Relaxed structures from a DFT study of Mo(NMe2)4 adsorbed on bare monoclinic WO3(001)

They can include metastable forms and reference structures, such as a clean host or a free molecule. Learned potentials proposed many of the starting structures, and made any amorphous part.

A slab (C8H24MoN4O96W32, net moment 2 μB), relaxed in r2SCAN+rVV10 with the first 64 atoms held:
165
Lattice="10.4162 0 0 -0.0416 10.4161 0 0 0 40" pbc="T T F"
O 4.424 1.112 5
O 9.318 1.441 5.007
O 9.612 6.32 5
O 4.089 6.649 5.007
W 4.149 1.048 6.661
W 9.277 1.123 6.662
O 8.126 4.812 6.746
O 2.88 4.854 6.699
W 4.048 6.331 6.662
W 9.336 6.256 6.661
O 2.897 10.02 6.746
O 8.067 10.062 6.699
O 2.665 2.281 6.782
O 5.561 5.127 6.781
O 7.852 7.489 6.782
O 0.332 10.335 6.781
O 7.856 2.3 7.171
O 0.109 2.528 7.24
O 5.28 2.561 7.194
O 0.368 5.108 7.168
O 2.628 7.508 7.171
O 5.297 7.737 7.24
O 0.051 7.769 7.194
O 5.555 10.316 7.168
W 1.564 3.659 7.407
W 6.673 3.763 7.408
W 6.751 8.867 7.407
W 1.444 8.971 7.408
O 9.296 0.739 8.964
O 3.805 1.02 8.976
O 4.067 5.947 8.964
O 8.992 6.228 8.976
O 1.916 3.687 9.095
O 6.723 4.072 9.104
O 7.103 8.895 9.095
O 1.494 9.28 9.104
W 4.215 0.994 10.665
W 9.344 1.102 10.664
O 0.459 2.131 10.727
O 5.624 2.179 10.667
O 8.207 2.538 10.728
O 0.05 4.708 10.725
W 9.402 6.202 10.665
W 4.115 6.31 10.664
O 5.646 7.339 10.727
O 0.395 7.387 10.667
O 2.978 7.746 10.728
O 5.237 9.916 10.725
O 3.039 2.491 11.233
O 5.211 4.751 11.222
O 2.626 5.152 11.223
O 8.226 7.699 11.233
O -0.018 9.959 11.222
O 7.813 10.36 11.223
W 1.601 3.622 11.293
W 6.707 3.693 11.293
O 7.883 5.107 11.284
W 6.788 8.83 11.293
W 1.478 8.902 11.293
O 2.654 10.315 11.284
O 4.554 1.029 12.857
O 9.432 1.367 12.868
O 9.741 6.237 12.857
O 4.203 6.575 12.868
O 6.743 3.254 12.978
O 1.202 3.596 12.987
O 1.512 8.46 12.976
O 6.395 8.801 12.99
W 4.145 0.994 14.55
W 9.472 0.92 14.55
O 2.723 2.143 14.6
O 3.062 4.723 14.558
O 8.324 4.676 14.621
O 5.743 5.083 14.618
W 4.239 6.128 14.55
W 9.341 6.201 14.552
O 7.91 7.341 14.618
O 3.09 9.882 14.613
O 8.252 9.93 14.566
O 0.518 10.293 14.61
O 7.975 2.087 15.121
O 5.302 2.491 15.124
O 0.488 5.131 15.118
O 2.741 7.298 15.12
O 0.066 7.704 15.113
O 5.67 10.333 15.125
O 0.136 2.446 15.175
W 6.827 3.512 15.18
W 1.539 3.628 15.186
O 5.32 7.653 15.174
W 1.594 8.721 15.184
W 6.724 8.833 15.182
O 9.498 0.543 16.719
O 3.799 0.947 16.708
O 4.228 5.753 16.722
O 9.051 6.151 16.763
O 1.944 3.607 16.879
O 6.888 3.892 16.88
O 7.133 8.791 16.877
O 1.624 9.081 16.889
W 9.499 0.862 18.415
W 4.171 0.961 18.392
W 4.243 6.064 18.419
O 5.638 2.117 18.544
W 9.36 6.156 18.461
O 3.062 7.527 18.644
O 5.368 9.968 18.631
O 0.477 2.088 18.684
O 8.321 2.319 18.652
O 0.185 4.753 18.735
O 0.386 7.325 18.728
O 5.63 7.299 18.7
O 8.027 10.216 19.05
O 3.105 2.346 19.081
W 6.862 3.469 19.139
O 5.407 4.729 19.061
O 2.841 5.016 19.12
O 8.248 7.534 19.114
O 0.181 9.954 19.119
O 2.854 10.187 19.102
W 1.611 3.553 19.204
O 8.076 4.957 19.176
W 1.659 8.711 19.185
W 6.772 8.783 19.151
O 6.81 3.121 20.808
O 6.516 8.817 20.841
O 1.365 3.512 20.888
O 1.73 8.457 20.868
H 6.671 5.904 21.116
H 0.612 6.072 21.343
H 5.155 6.799 21.271
H 9.47 8.682 21.251
H 9.252 4.217 21.371
H 8.576 10.19 21.435
C 5.83 6.101 21.779
C 9.234 9.485 21.949
H 5.308 5.156 21.965
H 10.171 9.985 22.221
C 9.007 4.532 22.389
C 0.307 6.263 22.377
H 7.947 4.337 22.55
N 9.312 5.948 22.553
H 0.506 7.313 22.59
H 0.924 5.627 23.022
N 6.279 6.687 23.035
H 9.608 3.931 23.08
N 8.575 8.971 23.144
H 4.705 8.07 23.231
H 7.222 0.117 23.336
Mo 8.103 7.136 23.408
C 5.191 7.271 23.802
C 7.945 10.019 23.928
H 4.438 6.505 24.023
H 8.737 0.343 24.233
H 5.557 7.677 24.747
H 7.484 9.607 24.829
N 8.259 6.894 25.328
H 6.819 5.369 25.421
H 9.778 8.323 25.565
C 7.637 5.775 26.015
C 9.346 7.476 26.098
H 8.357 4.969 26.21
H 10.142 6.745 26.291
H 7.236 6.103 26.983
H 8.974 7.827 27.069
